Relaxed structures from a DFT study of the Ge vacancy at the Lomer edge dislocation in Ge (Fd-3m)

They can include metastable forms and reference structures, such as a clean host or a free molecule. Learned potentials proposed many of the starting structures, and made any amorphous part.

The defect in the dipole's cell (Ge559), relaxed in r2SCAN:
559
Lattice="19.962 -20.1924 -2.0262 19.9653 20.1924 1.9898 0 0 16.0607" pbc="T T T"
Ge 20.053 -18.039 -0.018
Ge 18.172 -16.553 -0.021
Ge 22.158 -16.596 -0.021
Ge 20.491 -12.271 -0.02
Ge 24.507 -12.272 -0.024
Ge 16.583 -12.208 -0.015
Ge 12.641 -12.076 -0.007
Ge 14.652 -10.764 -0.014
Ge 18.559 -10.793 -0.017
Ge 22.503 -10.821 -0.024
Ge 26.578 -10.848 -0.027
Ge 8.606 -6.795 0.008
Ge 12.623 -6.781 -0.009
Ge 16.511 -6.609 -0.017
Ge 20.395 -6.489 -0.023
Ge 24.434 -6.45 -0.026
Ge 28.57 -6.306 -0.029
Ge 32.68 -6.31 -0.033
Ge 10.616 -5.499 0.002
Ge 6.701 -5.343 0.038
Ge 14.496 -5.271 -0.012
Ge 18.352 -5.057 -0.021
Ge 22.339 -5.032 -0.023
Ge 26.408 -4.954 -0.026
Ge 34.839 -4.964 -0.032
Ge 30.624 -4.777 -0.03
Ge 9.383 -1.332 -0.002
Ge 11.877 -1.322 -0.004
Ge 1.614 -0.754 0.003
Ge 5.638 -0.835 0.004
Ge 15.649 -0.822 -0.018
Ge 19.687 -0.744 -0.022
Ge 23.73 -0.688 -0.023
Ge 37.503 -0.698 -0.035
Ge 33.391 -0.55 -0.032
Ge 27.833 -0.548 -0.025
Ge 19.692 -19.45 1.987
Ge 22.341 -15.16 1.987
Ge 18.359 -15.133 1.988
Ge 20.399 -13.701 1.986
Ge 24.432 -13.741 1.983
Ge 16.519 -13.582 1.991
Ge 10.562 -9.42 2.002
Ge 14.634 -9.422 1.993
Ge 18.552 -9.397 1.99
Ge 22.503 -9.367 1.983
Ge 26.585 -9.343 1.98
Ge 30.642 -9.335 1.976
Ge 8.494 -8.128 2.013
Ge 12.61 -8.113 1.997
Ge 16.571 -7.981 1.991
Ge 20.486 -7.919 1.986
Ge 24.51 -7.918 1.982
Ge 28.605 -7.827 1.978
Ge 10.632 -4.191 2.003
Ge 6.85 -3.937 2.011
Ge 14.411 -3.909 1.995
Ge 18.169 -3.638 1.985
Ge 22.158 -3.596 1.983
Ge 26.277 -3.49 1.981
Ge 34.965 -3.497 1.973
Ge 30.621 -3.24 1.977
Ge 8.853 -2.625 2.004
Ge 12.404 -2.613 2.003
Ge 5.185 -2.234 2.009
Ge 16.093 -2.221 1.991
Ge 20.05 -2.153 1.987
Ge 24.076 -2.107 1.985
Ge 37.164 -2.121 1.97
Ge 28.248 -1.965 1.982
Ge 32.99 -1.971 1.974
Ge 8.281 1.962 2.003
Ge 13.017 1.966 1.994
Ge 4.112 2.106 2.008
Ge 17.191 2.116 1.989
Ge 21.21 2.162 1.985
Ge 25.154 2.229 1.985
Ge 36.064 2.22 1.973
Ge 28.829 2.617 1.981
Ge 32.379 2.607 1.982
Ge 10.649 3.238 1.997
Ge 6.31 3.49 2.002
Ge 14.99 3.493 1.993
Ge 19.108 3.61 1.991
Ge 23.085 3.655 1.992
Ge 26.825 3.924 1.989
Ge 34.383 3.907 1.976
Ge 30.606 4.185 1.983
Ge 8.631 7.827 1.999
Ge 12.687 7.829 1.994
Ge 16.773 7.925 1.988
Ge 20.839 7.961 1.964
Ge 24.508 8.083 2.03
Ge 28.548 8.13 2.001
Ge 10.659 9.335 1.996
Ge 14.705 9.343 1.99
Ge 18.793 9.353 1.988
Ge 26.51 9.431 2.018
Ge 30.578 9.433 1.988
Ge 16.858 13.731 1.991
Ge 20.899 13.665 2
Ge 18.948 15.134 1.998
Ge 22.907 15.12 1.973
Ge 24.65 13.456 2.108
Ge 22.589 9.669 2.307
Ge 21.222 12.092 3.904
Ge 20.053 -18.04 3.995
Ge 18.174 -16.553 3.994
Ge 22.159 -16.596 3.994
Ge 20.495 -12.272 3.994
Ge 24.511 -12.273 3.99
Ge 16.59 -12.21 3.999
Ge 12.655 -12.08 4.002
Ge 10.635 -10.761 4.005
Ge 14.662 -10.764 3.999
Ge 18.564 -10.793 3.997
Ge 22.507 -10.822 3.991
Ge 26.581 -10.848 3.988
Ge 8.622 -6.791 4.012
Ge 12.632 -6.781 4.002
Ge 16.516 -6.609 3.998
Ge 20.397 -6.489 3.992
Ge 24.436 -6.45 3.989
Ge 28.572 -6.307 3.986
Ge 32.685 -6.312 3.979
Ge 10.628 -5.496 4.007
Ge 6.743 -5.308 4.01
Ge 14.501 -5.272 4.002
Ge 18.355 -5.057 3.993
Ge 22.341 -5.032 3.991
Ge 26.41 -4.955 3.988
Ge 34.848 -4.969 3.973
Ge 30.627 -4.778 3.983
Ge 9.384 -1.332 4.011
Ge 11.879 -1.323 4.01
Ge 1.614 -0.755 4.013
Ge 5.64 -0.834 4.013
Ge 15.65 -0.823 3.997
Ge 19.688 -0.744 3.993
Ge 23.731 -0.687 3.992
Ge 37.504 -0.697 3.976
Ge 33.392 -0.55 3.982
Ge 27.834 -0.548 3.989
Ge 7.865 0.546 4.011
Ge 13.417 0.546 4.002
Ge 3.767 0.686 4.015
Ge 17.53 0.695 3.996
Ge 21.574 0.752 3.993
Ge 25.607 0.832 3.992
Ge 35.623 0.82 3.978
Ge 29.359 1.324 3.988
Ge 31.854 1.317 3.988
Ge 10.656 4.775 4.005
Ge 6.445 4.954 4.01
Ge 14.867 4.958 3.998
Ge 18.941 5.051 3.995
Ge 22.899 5.081 3.992
Ge 26.719 5.293 3.991
Ge 34.471 5.27 3.984
Ge 30.602 5.489 3.989
Ge 8.603 6.307 4.006
Ge 12.709 6.309 4
Ge 16.843 6.456 3.994
Ge 20.873 6.534 3.98
Ge 24.719 6.66 4.003
Ge 28.597 6.783 3.996
Ge 32.602 6.779 3.985
Ge 14.762 10.848 3.993
Ge 18.958 10.828 3.974
Ge 26.358 10.8 4.013
Ge 16.88 12.255 3.988
Ge 12.722 12.361 3.999
Ge 23.09 16.521 4
Ge 19.125 16.58 3.995
Ge 21.224 18.025 3.996
Ge 24.134 11.979 4.108
Ge 22.783 9.666 5.708
Ge 20.935 13.617 5.919
Ge 19.688 -19.449 6.002
Ge 22.342 -15.161 6.002
Ge 18.36 -15.134 6.003
Ge 20.4 -13.701 6.001
Ge 24.434 -13.742 5.998
Ge 16.52 -13.582 6.006
Ge 10.634 -9.428 6.016
Ge 14.662 -9.425 6.008
Ge 18.564 -9.398 6.005
Ge 22.507 -9.368 5.998
Ge 26.581 -9.343 5.995
Ge 30.624 -9.334 5.991
Ge 8.609 -8.119 6.022
Ge 12.653 -8.109 6.013
Ge 16.589 -7.98 6.007
Ge 20.494 -7.918 6.001
Ge 24.51 -7.918 5.997
Ge 28.595 -7.827 5.993
Ge 10.633 -4.192 6.015
Ge 6.848 -3.932 6.018
Ge 14.413 -3.91 6.009
Ge 18.17 -3.639 6
Ge 22.159 -3.597 5.998
Ge 26.277 -3.49 5.995
Ge 34.968 -3.503 5.982
Ge 30.623 -3.241 5.99
Ge 8.854 -2.626 6.015
Ge 12.406 -2.615 6.015
Ge 5.192 -2.224 6.025
Ge 16.093 -2.222 6.004
Ge 20.051 -2.154 6.001
Ge 24.076 -2.107 5.999
Ge 37.172 -2.135 5.969
Ge 28.249 -1.965 5.995
Ge 32.992 -1.974 5.986
Ge 8.283 1.963 6.018
Ge 13.018 1.966 6.008
Ge 4.114 2.106 6.022
Ge 17.192 2.116 6.001
Ge 21.213 2.162 5.998
Ge 25.156 2.228 5.999
Ge 36.065 2.221 5.985
Ge 28.83 2.617 5.994
Ge 32.38 2.607 5.995
Ge 10.651 3.238 6.012
Ge 6.312 3.49 6.018
Ge 14.992 3.493 6.006
Ge 19.111 3.609 5.998
Ge 23.088 3.655 5.995
Ge 26.827 3.924 5.996
Ge 34.384 3.907 5.99
Ge 30.607 4.185 5.996
Ge 8.636 7.827 6.013
Ge 12.698 7.831 6.005
Ge 16.8 7.933 5.992
Ge 20.9 8.021 5.95
Ge 24.585 8.024 6.018
Ge 28.581 8.121 5.998
Ge 10.666 9.335 6.01
Ge 14.721 9.346 6
Ge 18.826 9.374 5.976
Ge 26.554 9.417 5.995
Ge 24.703 13.513 5.972
Ge 16.871 13.726 5.992
Ge 18.979 15.105 5.97
Ge 22.908 15.122 6.025
Ge 22.708 10.731 7.945
Ge 20.054 -18.041 8.012
Ge 18.173 -16.554 8.008
Ge 22.16 -16.597 8.009
Ge 20.495 -12.272 8.01
Ge 24.509 -12.273 8.006
Ge 16.592 -12.211 8.014
Ge 12.658 -12.084 8.019
Ge 10.639 -10.765 8.024
Ge 14.664 -10.766 8.015
Ge 18.565 -10.793 8.012
Ge 22.506 -10.822 8.006
Ge 26.578 -10.848 8.003
Ge 8.636 -6.785 8.028
Ge 12.639 -6.777 8.02
Ge 16.52 -6.609 8.014
Ge 20.399 -6.49 8.008
Ge 24.435 -6.45 8.004
Ge 28.567 -6.306 8.001
Ge 32.673 -6.309 7.995
Ge 10.634 -5.49 8.026
Ge 6.769 -5.277 8.038
Ge 14.505 -5.27 8.018
Ge 18.358 -5.057 8.009
Ge 22.341 -5.031 8.007
Ge 26.408 -4.953 8.004
Ge 34.831 -4.96 7.993
Ge 30.62 -4.775 8
Ge 9.387 -1.332 8.024
Ge 11.883 -1.325 8.023
Ge 1.612 -0.752 8.031
Ge 5.644 -0.83 8.031
Ge 15.65 -0.824 8.01
Ge 19.689 -0.745 8.007
Ge 23.731 -0.689 8.007
Ge 37.507 -0.707 7.985
Ge 33.393 -0.553 7.995
Ge 27.834 -0.55 8.004
Ge 7.869 0.547 8.027
Ge 13.418 0.545 8.016
Ge 3.767 0.686 8.03
Ge 17.531 0.693 8.008
Ge 21.574 0.752 8.005
Ge 25.608 0.83 8.005
Ge 35.626 0.813 7.985
Ge 29.361 1.323 8.001
Ge 31.857 1.317 8.001
Ge 10.659 4.776 8.018
Ge 6.447 4.953 8.025
Ge 14.871 4.961 8.009
Ge 18.951 5.066 7.986
Ge 22.898 5.065 8.006
Ge 26.735 5.284 8.005
Ge 34.473 5.269 7.998
Ge 30.604 5.49 8.002
Ge 8.605 6.307 8.021
Ge 12.712 6.311 8.013
Ge 16.848 6.461 8.001
Ge 20.899 6.543 7.963
Ge 24.726 6.627 8.012
Ge 28.603 6.785 8.006
Ge 32.606 6.779 7.999
Ge 14.709 10.849 8.009
Ge 18.793 10.824 7.988
Ge 26.559 10.764 8.004
Ge 24.63 12.218 8.03
Ge 16.783 12.266 8.004
Ge 20.813 12.264 7.981
Ge 12.691 12.363 8.014
Ge 19.134 16.559 7.99
Ge 23.092 16.55 8.019
Ge 21.212 18.032 8.01
Ge 19.688 -19.448 10.02
Ge 22.341 -15.161 10.017
Ge 18.36 -15.135 10.019
Ge 20.399 -13.702 10.016
Ge 24.432 -13.742 10.013
Ge 16.521 -13.584 10.021
Ge 10.636 -9.428 10.031
Ge 14.662 -9.425 10.023
Ge 18.564 -9.398 10.02
Ge 22.506 -9.368 10.014
Ge 26.578 -9.343 10.011
Ge 30.618 -9.335 10.007
Ge 8.615 -8.113 10.039
Ge 12.653 -8.109 10.028
Ge 16.59 -7.981 10.022
Ge 20.493 -7.918 10.016
Ge 24.508 -7.918 10.012
Ge 28.592 -7.826 10.009
Ge 10.637 -4.188 10.034
Ge 6.861 -3.919 10.048
Ge 14.415 -3.907 10.026
Ge 18.172 -3.639 10.016
Ge 22.159 -3.596 10.014
Ge 26.276 -3.489 10.012
Ge 34.957 -3.495 10.003
Ge 30.618 -3.238 10.007
Ge 8.862 -2.615 10.039
Ge 12.408 -2.611 10.034
Ge 5.19 -2.225 10.039
Ge 16.096 -2.221 10.019
Ge 20.052 -2.153 10.016
Ge 24.076 -2.106 10.016
Ge 37.154 -2.112 9.998
Ge 28.248 -1.963 10.013
Ge 32.985 -1.967 10.006
Ge 8.288 1.961 10.034
Ge 13.019 1.965 10.023
Ge 4.114 2.104 10.039
Ge 17.195 2.122 10.007
Ge 21.208 2.159 10.012
Ge 25.157 2.226 10.014
Ge 36.069 2.212 10
Ge 28.834 2.613 10.009
Ge 32.38 2.605 10.011
Ge 10.653 3.239 10.027
Ge 6.313 3.487 10.034
Ge 14.992 3.494 10.019
Ge 19.115 3.618 10.004
Ge 23.087 3.646 10.016
Ge 26.831 3.917 10.015
Ge 34.388 3.901 10.002
Ge 30.609 4.184 10.01
Ge 8.631 7.827 10.028
Ge 12.685 7.828 10.022
Ge 16.769 7.922 10.013
Ge 20.775 7.92 10.001
Ge 24.653 7.981 10.027
Ge 28.585 8.111 10.018
Ge 10.657 9.335 10.025
Ge 14.698 9.345 10.017
Ge 18.768 9.376 10.002
Ge 22.693 9.41 10.007
Ge 26.579 9.431 10.018
Ge 24.73 13.573 10.04
Ge 16.842 13.734 10.013
Ge 20.87 13.687 9.997
Ge 22.897 15.132 10.022
Ge 18.933 15.152 10.011
Ge 20.052 -18.039 12.03
Ge 18.172 -16.552 12.026
Ge 22.157 -16.596 12.024
Ge 20.494 -12.273 12.025
Ge 24.507 -12.273 12.021
Ge 16.589 -12.211 12.03
Ge 12.655 -12.085 12.034
Ge 14.661 -10.766 12.031
Ge 18.563 -10.794 12.027
Ge 22.504 -10.822 12.022
Ge 26.576 -10.848 12.019
Ge 8.63 -6.787 12.05
Ge 12.636 -6.778 12.035
Ge 16.518 -6.609 12.029
Ge 20.397 -6.49 12.023
Ge 24.433 -6.45 12.02
Ge 28.566 -6.306 12.017
Ge 32.67 -6.308 12.012
Ge 10.63 -5.492 12.042
Ge 14.503 -5.27 12.033
Ge 18.356 -5.057 12.024
Ge 22.339 -5.032 12.022
Ge 26.407 -4.954 12.019
Ge 34.827 -4.959 12.01
Ge 30.618 -4.774 12.015
Ge 11.879 -1.327 12.046
Ge 1.612 -0.753 12.049
Ge 5.646 -0.831 12.047
Ge 15.651 -0.82 12.022
Ge 19.687 -0.744 12.022
Ge 23.731 -0.686 12.023
Ge 37.502 -0.699 12.013
Ge 27.835 -0.546 12.022
Ge 33.39 -0.548 12.016
Ge 7.869 0.546 12.045
Ge 13.416 0.544 12.034
Ge 3.767 0.685 12.048
Ge 17.533 0.7 12.023
Ge 21.574 0.752 12.025
Ge 25.609 0.832 12.024
Ge 35.623 0.82 12.011
Ge 29.357 1.331 12.025
Ge 31.854 1.322 12.024
Ge 10.654 4.774 12.035
Ge 6.444 4.953 12.04
Ge 14.861 4.956 12.027
Ge 18.921 5.033 12.02
Ge 22.894 5.06 12.023
Ge 26.738 5.274 12.027
Ge 34.475 5.265 12.013
Ge 30.606 5.485 12.02
Ge 8.601 6.306 12.036
Ge 12.703 6.308 12.03
Ge 16.832 6.455 12.023
Ge 20.858 6.496 12.014
Ge 24.73 6.616 12.038
Ge 28.605 6.78 12.027
Ge 32.608 6.774 12.015
Ge 14.696 10.848 12.026
Ge 18.763 10.817 12.018
Ge 22.684 10.784 12.028
Ge 26.574 10.76 12.032
Ge 24.648 12.209 12.049
Ge 16.765 12.271 12.023
Ge 20.767 12.274 12.01
Ge 12.683 12.365 12.03
Ge 23.087 16.546 12.03
Ge 19.108 16.589 12.023
Ge 21.208 18.035 12.028
Ge 6.759 -5.285 12.059
Ge 9.381 -1.339 12.056
Ge 19.69 -19.45 14.035
Ge 22.339 -15.16 14.033
Ge 18.356 -15.132 14.035
Ge 20.396 -13.7 14.033
Ge 24.43 -13.741 14.029
Ge 16.515 -13.581 14.038
Ge 10.626 -9.428 14.047
Ge 14.658 -9.425 14.039
Ge 18.561 -9.398 14.035
Ge 22.504 -9.368 14.029
Ge 26.578 -9.343 14.026
Ge 30.619 -9.334 14.023
Ge 12.647 -8.11 14.043
Ge 16.586 -7.981 14.037
Ge 20.491 -7.918 14.032
Ge 24.507 -7.918 14.027
Ge 28.592 -7.826 14.024
Ge 14.411 -3.908 14.04
Ge 18.167 -3.638 14.03
Ge 22.157 -3.596 14.028
Ge 26.276 -3.49 14.026
Ge 34.963 -3.499 14.021
Ge 30.621 -3.239 14.024
Ge 16.093 -2.218 14.035
Ge 20.05 -2.153 14.033
Ge 24.075 -2.107 14.031
Ge 37.162 -2.123 14.021
Ge 28.247 -1.964 14.028
Ge 32.99 -1.971 14.022
Ge 13.016 1.966 14.04
Ge 17.186 2.112 14.032
Ge 21.206 2.159 14.031
Ge 25.156 2.227 14.032
Ge 36.063 2.222 14.021
Ge 28.825 2.622 14.035
Ge 32.376 2.612 14.032
Ge 10.648 3.237 14.043
Ge 6.31 3.49 14.049
Ge 14.988 3.493 14.038
Ge 19.103 3.604 14.035
Ge 23.087 3.647 14.035
Ge 26.819 3.93 14.048
Ge 34.382 3.909 14.024
Ge 30.603 4.19 14.033
Ge 8.629 7.827 14.044
Ge 12.681 7.827 14.038
Ge 16.763 7.921 14.032
Ge 20.764 7.914 14.024
Ge 24.64 7.985 14.048
Ge 28.579 8.112 14.036
Ge 10.654 9.335 14.041
Ge 14.693 9.344 14.035
Ge 18.76 9.374 14.034
Ge 22.675 9.409 14.05
Ge 26.57 9.43 14.046
Ge 30.6 9.427 14.029
Ge 16.837 13.736 14.034
Ge 20.859 13.693 14.021
Ge 22.892 15.131 14.035
Ge 18.925 15.157 14.029
Ge 8.599 -8.121 14.056
Ge 10.629 -4.196 14.053
Ge 6.832 -3.952 14.085
Ge 8.843 -2.639 14.066
Ge 12.402 -2.617 14.054
Ge 5.192 -2.226 14.053
Ge 8.281 1.963 14.051
Ge 4.112 2.107 14.055
Ge 24.717 13.562 14.067
Ge 13.416 0.546 16.048
Ge 17.529 0.695 16.043
Ge 21.573 0.752 16.041
Ge 25.606 0.831 16.041
Ge 35.623 0.82 16.025
Ge 29.359 1.324 16.036
Ge 31.854 1.317 16.036
Ge 14.862 4.957 16.045
Ge 18.925 5.04 16.041
Ge 22.891 5.065 16.039
Ge 34.467 5.273 16.033
Ge 30.592 5.495 16.042
Ge 12.705 6.308 16.047
Ge 16.835 6.455 16.043
Ge 20.864 6.503 16.042
Ge 32.596 6.783 16.035
Ge 14.7 10.849 16.043
Ge 18.778 10.823 16.047
Ge 16.773 12.267 16.04
Ge 20.792 12.275 16.024
Ge 12.685 12.364 16.046
Ge 23.095 16.548 16.04
Ge 19.121 16.574 16.05
Ge 21.212 18.03 16.045
Ge 7.863 0.545 16.058
Ge 3.766 0.686 16.061
Ge 10.653 4.775 16.05
Ge 6.443 4.955 16.056
Ge 26.705 5.306 16.058
Ge 8.601 6.307 16.052
Ge 24.689 6.664 16.09
Ge 28.586 6.792 16.052
Ge 22.664 10.718 16.118
Ge 26.547 10.763 16.06
Ge 24.601 12.194 16.082
